Relaxed structures from a DFT study of interstitial H in amorphous In-Ga-Zn oxide (In:Ga:Zn = 4:1:1)

They can include metastable forms and reference structures, such as a clean host or a free molecule. Learned potentials proposed many of the starting structures, and made any amorphous part.

A periodic cell (Ga12HIn48O102Zn12, charge -1), relaxed in r2SCAN:
175
Lattice="13.1759 0 0 0 13.1759 0 0 0 13.1759" pbc="T T T"
In 7.959 10.307 0.023
O 1.536 6.674 0.149
In 10.722 12.619 0.209
O 4.048 11.37 0.3
O 2.683 1.488 0.374
O 0.915 9.358 0.421
O 6.259 8.848 0.543
In 7.558 7.178 0.632
O 9.094 5.776 0.68
O 5.163 0.753 0.781
O 11.823 1.238 0.762
O 11.895 11.02 0.845
O 12.061 4.824 0.946
O 1.297 12.473 0.882
O 8.966 8.819 1.042
O 12.092 7.397 1.076
In 10.968 9.14 1.109
O 6.596 11.468 1.132
O 8.04 1.244 1.192
O 0.93 3.033 1.265
Ga 0.48 10.935 1.391
O 9.261 11.863 1.439
O 4.385 3.396 1.541
In 3.301 12.898 1.549
O 3.288 9.293 1.627
O 3.814 6.422 1.659
Ga 2.637 2.703 1.947
In 2.126 7.707 1.948
In 5.171 10.062 1.945
In 6.087 2.188 1.995
In 12.258 3.029 2.247
Zn 7.469 12.729 2.233
Ga 12.313 6.109 2.45
Zn 9.11 2.07 2.578
In 8.874 5.144 2.655
O 7.151 6.434 2.669
O 7.536 3.395 2.871
O 10.286 3.522 2.854
In 4.379 5.07 3.048
O 3.066 1.217 3.109
O 0.729 6.93 3.148
O 10.985 9.665 3.238
O 0.904 10.677 3.163
O 4.116 11.646 3.188
O 10.614 6.391 3.339
O 2.546 3.945 3.39
In 9.87 11.452 3.377
O 6.366 0.716 3.589
O 12.717 4.686 3.662
O 9.561 0.608 3.776
O 5.71 8.944 3.766
O 12.504 1.894 3.963
O 7.902 11.532 3.996
Ga 6.997 7.563 4.084
Zn 2.626 10.735 4.157
In 1.447 5.497 4.493
In 10.283 8.088 4.498
O 8.344 8.762 4.473
O 11.518 12.096 4.476
Ga 11.25 0.739 4.599
O 5.217 4.037 4.619
Zn 10.834 4.542 4.561
In 12.648 10.333 4.601
In 4.672 13.008 4.732
O 3.657 6.262 4.774
In 2.596 2.308 4.865
In 7.178 3.528 4.946
O 8.826 4.889 4.884
O 2.499 8.972 4.906
Zn 4.234 8.156 5.008
In 7.897 0.184 5.178
In 6.886 10.205 5.315
O 12.212 8.379 5.355
O 1.142 1.107 5.844
O 1.574 3.863 5.831
O 6.685 6.844 5.786
O 4.246 1.556 5.875
O 3.163 11.779 5.874
In 12.943 2.719 6.05
O 6.211 12.213 6.017
O 7.834 1.994 6.113
O 11.116 1.67 6.195
O 11.668 4.651 6.28
In 4.805 5.187 6.402
O 1.034 6.483 6.383
O 5.184 9.379 6.358
O 9.95 7.21 6.503
O 0.388 10.684 6.476
In 1.425 8.602 6.605
O 9.209 12.641 6.639
In 12.119 6.787 6.738
In 8.433 5.679 6.825
O 6.729 4.367 6.975
In 1.59 12.688 7.002
O 10.359 10.025 7.193
O 7.827 9.649 7.28
Zn 3.934 10.542 7.314
Zn 1.589 4.837 7.544
In 6.23 8.024 7.63
Ga 4.073 1.971 7.683
O 4.543 6.779 7.671
Ga 9.336 8.528 7.684
O 3.705 3.809 7.829
Zn 12.15 10.102 7.79
Ga 8.997 11.251 7.809
In 10.424 0.751 7.887
Zn 6.047 12.71 7.901
In 7.571 2.748 8.059
O 0.083 3.578 8.051
O 9.418 4.216 8.057
Ga 11.379 4.266 8.163
O 13.145 8.396 8.185
O 2.728 9.099 8.273
O 2.819 0.849 8.377
O 5.8 1.457 8.364
O 8.007 7.065 8.472
O 12.417 0.812 8.6
O 11.723 6.034 8.643
O 4.602 11.665 8.77
O 1.252 11.842 8.85
O 7.539 11.843 8.981
O 10.251 12.024 9.101
O 8.938 1.502 9.161
O 1.948 5.915 9.202
In 3.635 7.468 9.428
O 9.848 8.543 9.497
O 5.536 8.721 9.538
O 11.308 3.238 9.745
In 1.27 9.868 9.67
Zn 6.039 10.666 9.666
In 0.121 2.362 9.797
In 0.073 6.77 9.774
H 1.917 2.921 9.934
O 12.365 10.505 9.878
O 7.345 3.681 10.017
In 3.147 4.249 10.021
In 12.542 12.554 10.049
In 2.895 12.711 10.049
Ga 8.78 7.2 10.228
Zn 5.833 1.45 10.306
In 9.398 3.772 10.269
O 4.441 5.82 10.538
In 8.876 12.883 10.45
O 4.763 3.067 10.758
In 10.65 9.868 10.836
O 0.939 8.248 10.947
O 0.918 0.481 10.998
O 9.62 5.763 10.982
O 2.492 10.876 11.017
O 4.441 0.386 11.225
In 6.14 4.653 11.341
O 10.977 0.235 11.447
O 7.271 0.599 11.542
O 7.9 8.002 11.613
In 5.847 8.449 11.647
O 6.413 10.654 11.578
O 12.68 6.057 11.708
O 3.754 8.168 11.753
O 13.038 2.86 11.892
O 9.409 11.2 11.873
O 9.435 2.776 12.148
Zn 11.233 2.157 12.177
O 2.739 4.341 12.247
O 11.373 8.501 12.197
In 5.629 12.382 12.541
In 4.304 2.342 12.648
Ga 0.114 7.836 12.626
Ga 7.878 1.996 12.681
In 3.684 6.217 12.736
O 5.948 6.249 12.65
In 2.833 9.838 12.739
In 10.822 6.092 12.756
O 6.439 3.116 12.901
In 0.695 4.617 12.9
In 0.687 1.133 13.04

A periodic cell (Ga12HIn48O102Zn12, charge -1), relaxed in HSE06:
175
Lattice="13.1759 0 0 0 13.1759 0 0 0 13.1759" pbc="T T T"
O 1.537 6.695 0.142
In 10.745 12.613 0.224
O 4.036 11.362 0.314
O 2.684 1.49 0.368
O 0.932 9.388 0.398
O 6.262 8.836 0.532
In 7.566 7.177 0.613
O 9.121 5.804 0.675
O 5.162 0.735 0.79
O 11.836 1.232 0.763
O 12.082 4.848 0.944
O 11.899 11.011 0.853
O 1.291 12.486 0.9
O 8.973 8.832 0.998
O 12.103 7.423 1.084
In 10.963 9.146 1.113
O 6.602 11.448 1.123
O 8.024 1.256 1.198
O 0.929 3.036 1.26
Ga 0.487 10.937 1.392
O 9.281 11.889 1.447
O 4.388 3.36 1.566
O 3.313 9.248 1.603
In 3.29 12.893 1.555
O 3.804 6.362 1.652
Ga 2.63 2.687 1.947
In 2.153 7.672 1.934
In 5.173 10.048 1.938
In 6.097 2.175 2.005
Zn 7.471 12.718 2.226
In 12.273 3.05 2.256
Ga 12.327 6.127 2.446
Zn 9.108 2.079 2.585
In 8.893 5.153 2.64
O 7.213 6.467 2.657
O 10.293 3.536 2.826
O 7.539 3.402 2.87
O 3.011 1.199 3.103
In 4.346 5.035 3.065
O 0.764 6.911 3.14
O 10.972 9.672 3.239
O 0.898 10.669 3.167
O 4.109 11.646 3.189
O 10.627 6.405 3.339
O 2.535 3.915 3.406
In 9.869 11.457 3.375
O 6.358 0.706 3.585
O 12.719 4.702 3.655
O 9.557 0.627 3.792
O 5.724 8.947 3.761
O 12.482 1.923 3.979
O 7.916 11.54 4.008
Ga 7.02 7.577 4.076
Zn 2.62 10.734 4.17
In 1.441 5.482 4.5
In 10.284 8.093 4.495
O 8.359 8.778 4.474
O 11.513 12.101 4.458
Ga 11.248 0.741 4.604
O 5.252 4.067 4.623
Zn 10.845 4.56 4.552
In 12.64 10.341 4.597
In 4.679 12.997 4.733
O 3.651 6.24 4.779
In 2.537 2.267 4.861
In 7.201 3.551 4.941
O 8.838 4.899 4.878
Zn 4.249 8.14 5.017
O 2.528 8.983 4.956
In 7.897 0.192 5.179
In 6.904 10.207 5.316
O 12.198 8.391 5.352
O 1.547 3.842 5.828
O 6.716 6.863 5.777
O 1.106 1.088 5.868
O 4.199 1.54 5.855
O 3.169 11.783 5.88
O 6.214 12.216 6.007
O 7.801 2.001 6.106
In 12.923 2.712 6.08
O 11.125 1.64 6.216
O 11.661 4.659 6.285
In 4.813 5.168 6.407
O 1.02 6.487 6.372
O 5.215 9.375 6.357
O 9.956 7.223 6.505
O 0.388 10.683 6.46
In 1.422 8.603 6.614
O 9.192 12.649 6.647
In 12.118 6.797 6.731
In 8.443 5.691 6.817
O 6.747 4.38 6.97
In 1.614 12.681 7.007
O 10.362 10.036 7.223
O 7.838 9.655 7.275
Zn 3.946 10.524 7.306
Zn 1.561 4.833 7.541
O 4.571 6.774 7.649
In 6.249 8.021 7.62
Ga 4.074 1.965 7.666
Ga 9.343 8.537 7.691
O 3.715 3.799 7.824
Zn 12.161 10.113 7.789
Ga 8.996 11.258 7.815
In 10.409 0.745 7.901
Zn 6.053 12.704 7.9
In 7.572 2.76 8.056
O 0.06 3.576 8.058
O 9.413 4.24 8.062
Ga 11.365 4.294 8.171
O 13.155 8.41 8.183
O 2.726 9.081 8.283
O 2.841 0.829 8.375
O 5.799 1.461 8.357
O 8.02 7.076 8.463
O 11.756 6.053 8.633
O 12.378 0.835 8.657
O 4.61 11.652 8.761
O 1.252 11.843 8.846
O 7.539 11.835 8.988
O 10.237 12.047 9.101
O 8.923 1.505 9.151
O 1.951 5.915 9.194
In 3.656 7.446 9.396
O 9.836 8.557 9.511
O 5.542 8.698 9.531
In 1.275 9.875 9.672
Zn 6.036 10.653 9.667
In 0.082 2.385 9.814
O 11.291 3.285 9.758
In 0.09 6.778 9.776
H 1.893 2.93 9.917
O 12.365 10.529 9.893
O 7.339 3.704 10.012
In 3.135 4.244 10.028
In 2.894 12.704 10.048
In 12.545 12.566 10.071
Ga 8.78 7.203 10.224
Zn 5.818 1.441 10.301
In 9.384 3.793 10.279
O 4.436 5.807 10.52
In 8.87 12.876 10.451
O 4.736 3.054 10.782
In 10.664 9.863 10.843
O 0.92 8.264 10.939
O 0.915 0.478 11.011
O 9.63 5.778 10.983
O 2.503 10.873 11.011
O 4.444 0.362 11.227
In 6.116 4.636 11.339
O 10.971 0.211 11.471
O 7.272 0.588 11.54
O 7.874 7.979 11.602
In 5.839 8.433 11.642
O 6.388 10.643 11.583
O 12.688 6.069 11.706
O 3.76 8.158 11.753
O 13.027 2.858 11.897
O 9.398 11.178 11.856
O 9.419 2.764 12.135
Zn 11.219 2.143 12.196
O 2.708 4.38 12.227
O 11.38 8.506 12.205
O 5.942 6.23 12.64
Ga 0.122 7.857 12.628
In 5.613 12.363 12.551
Ga 7.869 1.984 12.678
In 4.325 2.302 12.663
In 10.839 6.115 12.749
In 3.683 6.216 12.727
In 2.843 9.83 12.73
O 6.427 3.098 12.888
In 0.689 4.626 12.892
In 0.69 1.139 13.04
In 7.947 10.296 13.169

A periodic cell (Ga12HIn48O102Zn12, charge -1), relaxed in r2SCAN:
175
Lattice="13.1759 0 0 0 13.1759 0 0 0 13.1759" pbc="T T T"
O 1.463 6.692 0.098
In 7.966 10.323 0.069
In 10.651 12.559 0.138
O 4.019 11.359 0.258
O 2.66 1.494 0.382
O 6.247 8.844 0.535
O 0.845 9.358 0.458
In 7.522 7.158 0.615
O 9.063 5.783 0.703
O 5.121 0.715 0.81
O 11.837 1.198 0.775
O 12.02 4.743 0.945
O 1.278 12.464 0.852
O 11.971 7.302 0.987
O 8.941 8.788 1.041
In 10.95 9.117 1.049
O 11.794 11.071 1.093
O 6.556 11.466 1.145
O 8.045 1.251 1.195
O 0.931 3.06 1.27
Ga 0.423 10.959 1.405
O 9.179 11.828 1.432
O 4.377 3.403 1.495
In 3.275 12.886 1.539
O 3.705 6.383 1.617
O 3.258 9.268 1.586
In 6.142 2.207 1.864
Ga 2.645 2.698 1.942
In 2.047 7.712 1.895
In 5.129 10.059 1.907
In 12.241 2.955 2.23
Zn 7.458 12.726 2.242
Ga 12.27 6.051 2.411
Zn 9.106 2.034 2.602
In 8.846 5.106 2.646
O 7.105 6.395 2.658
O 7.532 3.391 2.861
O 10.282 3.49 2.856
In 4.394 5.081 2.992
O 3.064 1.219 3.116
O 0.676 6.855 3.091
O 10.988 9.56 3.218
O 0.918 10.705 3.161
O 4.111 11.644 3.161
In 9.871 11.343 3.299
O 2.554 3.934 3.42
O 10.619 6.315 3.363
O 6.402 0.738 3.574
O 12.704 4.592 3.694
O 5.712 8.945 3.727
O 9.539 0.57 3.793
O 12.421 1.726 3.882
Ga 6.987 7.566 4.033
O 7.93 11.504 4.019
Zn 2.627 10.757 4.151
In 1.448 5.475 4.474
In 10.287 8.037 4.493
O 8.351 8.721 4.47
O 11.444 11.973 4.51
Ga 11.189 0.601 4.649
O 5.208 4.051 4.574
Zn 10.813 4.55 4.565
In 12.66 10.277 4.563
O 3.658 6.272 4.734
In 4.71 13.036 4.669
O 2.508 8.964 4.845
In 2.672 2.346 4.885
In 7.145 3.464 4.92
O 8.828 4.848 4.885
Zn 4.248 8.17 4.949
In 7.926 0.15 5.202
O 12.232 8.333 5.311
In 6.898 10.201 5.294
In 12.908 2.667 5.731
O 6.661 6.858 5.745
O 1.174 1.116 5.781
O 3.203 11.804 5.838
O 4.306 1.571 5.862
O 1.484 3.823 5.893
O 6.211 12.222 6.002
O 7.856 1.979 6.112
O 11.228 1.523 6.26
O 11.764 4.457 6.311
In 4.84 5.244 6.345
O 1.091 6.45 6.344
O 5.194 9.399 6.321
O 0.445 10.656 6.418
O 10.001 7.161 6.51
In 1.508 8.584 6.58
In 8.326 5.739 6.748
In 12.205 6.833 6.748
O 9.237 12.666 6.718
O 6.705 4.35 6.919
In 1.654 12.723 6.959
O 10.372 10.018 7.178
O 7.85 9.653 7.259
Zn 3.954 10.576 7.277
Zn 1.769 4.848 7.55
In 6.248 8.083 7.619
Ga 4.096 2.03 7.661
O 3.767 3.874 7.748
O 4.602 6.812 7.651
Ga 9.369 8.516 7.678
Zn 12.195 10.092 7.687
Ga 8.996 11.236 7.833
Zn 6.02 12.74 7.873
In 10.468 0.71 8.011
In 7.543 2.753 8.042
O 9.267 4.309 8.039
Ga 11.109 4.351 8.034
O 0.015 8.336 8.112
O 2.787 9.144 8.223
O 2.856 0.888 8.336
O 5.792 1.477 8.36
O 8.016 7.103 8.428
O 11.84 5.948 8.573
O 12.409 0.713 8.79
O 4.592 11.679 8.77
O 1.379 11.839 8.793
O 7.481 11.851 8.942
O 1.272 3.693 9.11
O 2.078 6.158 9.127
O 8.94 1.547 9.181
O 10.16 11.937 9.241
O 11.318 3.188 9.415
In 3.71 7.501 9.42
O 9.852 8.557 9.5
O 5.554 8.756 9.535
In 1.308 9.799 9.608
O 12.437 10.47 9.647
Zn 6.034 10.687 9.671
In 0.153 6.699 9.768
In 0.047 2.32 9.909
O 7.314 3.64 10.018
In 3.082 4.308 9.987
In 2.981 12.723 10.004
In 12.928 12.436 10.142
In 9.397 3.702 10.249
Ga 8.789 7.2 10.204
Zn 5.827 1.515 10.307
In 8.714 12.838 10.488
O 4.461 5.819 10.559
O 4.653 3.077 10.738
In 10.709 10.009 10.704
O 9.678 5.745 10.86
O 0.915 8.24 10.933
O 1.137 0.674 10.967
O 2.301 10.949 11.044
O 4.429 0.394 11.232
In 6.126 4.597 11.392
O 7.126 0.607 11.517
O 7.839 7.881 11.595
O 6.435 10.66 11.578
O 12.607 6.036 11.671
O 3.741 8.209 11.726
In 5.836 8.475 11.654
H 12.046 12.34 11.769
O 12.851 2.836 11.933
O 9.419 11.155 11.891
O 9.774 0.761 12.012
O 2.604 4.37 12.128
O 11.471 8.742 12.164
O 9.396 3.274 12.305
Zn 11.042 2.296 12.479
In 5.629 12.386 12.546
Ga 8.098 1.895 12.614
In 4.308 2.248 12.614
Ga 0.021 7.863 12.58
In 10.75 5.886 12.723
In 3.636 6.22 12.684
O 5.894 6.177 12.722
In 2.754 9.856 12.721
O 6.482 2.973 12.839
In 0.644 4.625 12.877
In 0.667 1.131 13.043

A periodic cell (Ga12HIn48O102Zn12, charge -1), relaxed in HSE06:
175
Lattice="13.1759 0 0 0 13.1759 0 0 0 13.1759" pbc="T T T"
O 1.473 6.715 0.097
In 7.967 10.325 0.061
In 10.655 12.55 0.148
O 4.013 11.352 0.275
O 2.659 1.498 0.373
O 0.873 9.389 0.426
O 6.257 8.835 0.524
In 7.528 7.147 0.587
O 9.095 5.8 0.684
O 5.118 0.698 0.82
O 11.843 1.195 0.773
O 12.041 4.772 0.942
O 1.277 12.478 0.868
O 11.995 7.329 0.999
O 8.957 8.786 0.976
In 10.953 9.122 1.045
O 11.807 11.056 1.059
O 6.559 11.45 1.14
O 8.032 1.251 1.2
O 0.93 3.061 1.269
Ga 0.431 10.962 1.396
O 9.192 11.819 1.441
O 4.377 3.37 1.531
In 3.268 12.882 1.543
O 3.701 6.335 1.621
O 3.283 9.229 1.57
In 6.145 2.2 1.875
Ga 2.636 2.682 1.943
In 2.077 7.681 1.889
In 5.133 10.046 1.904
In 12.251 2.975 2.234
Zn 7.454 12.721 2.239
Ga 12.286 6.068 2.412
Zn 9.101 2.043 2.605
In 8.869 5.113 2.621
O 7.187 6.439 2.644
O 10.287 3.502 2.827
O 7.539 3.399 2.854
In 4.351 5.045 3.015
O 3.008 1.2 3.108
O 0.712 6.839 3.089
O 10.974 9.565 3.209
O 0.907 10.691 3.158
O 4.104 11.645 3.162
In 9.847 11.325 3.311
O 2.537 3.905 3.443
O 10.63 6.329 3.357
O 6.386 0.731 3.569
O 12.701 4.609 3.685
O 5.727 8.948 3.726
O 9.521 0.586 3.806
O 12.391 1.758 3.898
Ga 7.017 7.586 4.026
O 7.925 11.513 4.032
Zn 2.619 10.752 4.156
In 1.431 5.454 4.489
In 10.29 8.037 4.484
O 8.371 8.748 4.47
O 11.431 11.973 4.477
Ga 11.178 0.597 4.64
O 5.252 4.089 4.575
Zn 10.822 4.559 4.556
In 12.651 10.288 4.556
O 3.65 6.251 4.747
In 4.712 13.025 4.671
In 2.606 2.299 4.879
In 7.174 3.497 4.912
O 8.841 4.865 4.878
O 2.537 8.973 4.887
Zn 4.264 8.154 4.955
In 7.915 0.165 5.204
O 12.217 8.35 5.301
In 6.908 10.205 5.304
O 6.694 6.883 5.737
O 1.135 1.088 5.8
O 4.256 1.558 5.838
In 12.878 2.642 5.767
O 3.204 11.802 5.843
O 1.449 3.795 5.896
O 6.208 12.229 5.997
O 7.821 1.993 6.106
O 11.225 1.474 6.27
O 11.747 4.421 6.317
In 4.846 5.231 6.348
O 1.074 6.449 6.338
O 5.221 9.397 6.325
O 0.44 10.654 6.403
O 10.011 7.178 6.513
In 1.508 8.584 6.586
In 8.337 5.754 6.739
In 12.209 6.867 6.75
O 9.206 12.669 6.72
O 6.722 4.37 6.914
In 1.679 12.716 6.965
O 10.371 10.031 7.211
O 7.856 9.661 7.26
Zn 3.964 10.559 7.275
Ga 4.094 2.027 7.64
Zn 1.766 4.815 7.556
O 4.626 6.808 7.639
In 6.261 8.081 7.617
O 3.767 3.868 7.728
Ga 9.371 8.528 7.685
Zn 12.202 10.106 7.691
Ga 8.991 11.244 7.841
Zn 6.026 12.741 7.877
In 10.439 0.705 8.014
In 7.539 2.774 8.04
O 9.266 4.338 8.044
Ga 11.103 4.375 8.043
O 0.017 8.348 8.102
O 2.777 9.131 8.232
O 2.878 0.866 8.326
O 5.789 1.49 8.352
O 8.029 7.115 8.418
O 11.882 5.956 8.553
O 12.358 0.756 8.836
O 4.594 11.677 8.761
O 1.359 11.855 8.799
O 7.483 11.851 8.956
O 1.3 3.654 9.128
O 2.078 6.147 9.127
O 8.929 1.568 9.169
O 10.152 11.972 9.233
O 11.311 3.246 9.447
In 3.722 7.477 9.399
O 9.835 8.573 9.515
O 5.548 8.747 9.527
In 1.316 9.82 9.614
O 12.437 10.484 9.661
Zn 6.028 10.686 9.671
In 0.167 6.712 9.767
In 0.02 2.343 9.934
O 7.309 3.677 10.009
In 3.073 4.308 10.013
In 2.976 12.722 10.002
In 12.901 12.458 10.134
Ga 8.789 7.196 10.198
Zn 5.809 1.507 10.301
In 9.384 3.732 10.254
In 8.719 12.839 10.493
O 4.459 5.81 10.553
In 10.726 9.994 10.721
O 4.631 3.068 10.765
O 9.703 5.763 10.866
O 0.911 8.257 10.915
O 1.113 0.671 10.972
O 2.362 10.932 11.024
O 4.428 0.375 11.234
In 6.109 4.579 11.397
O 7.122 0.595 11.509
O 7.795 7.831 11.573
In 5.832 8.487 11.647
O 6.422 10.657 11.583
O 12.629 6.051 11.669
O 3.757 8.196 11.735
H 12.041 12.329 11.764
O 12.845 2.841 11.948
O 9.42 11.137 11.879
O 9.766 0.729 12.03
O 2.585 4.413 12.127
O 11.478 8.721 12.165
O 9.368 3.235 12.279
Zn 11.027 2.282 12.484
Ga 8.081 1.874 12.613
In 4.326 2.211 12.628
Ga 0.048 7.884 12.579
In 5.616 12.371 12.553
In 10.783 5.945 12.721
O 5.888 6.132 12.739
In 3.653 6.219 12.688
In 2.776 9.847 12.714
O 6.46 2.947 12.836
In 0.642 4.636 12.88
In 0.665 1.133 13.042
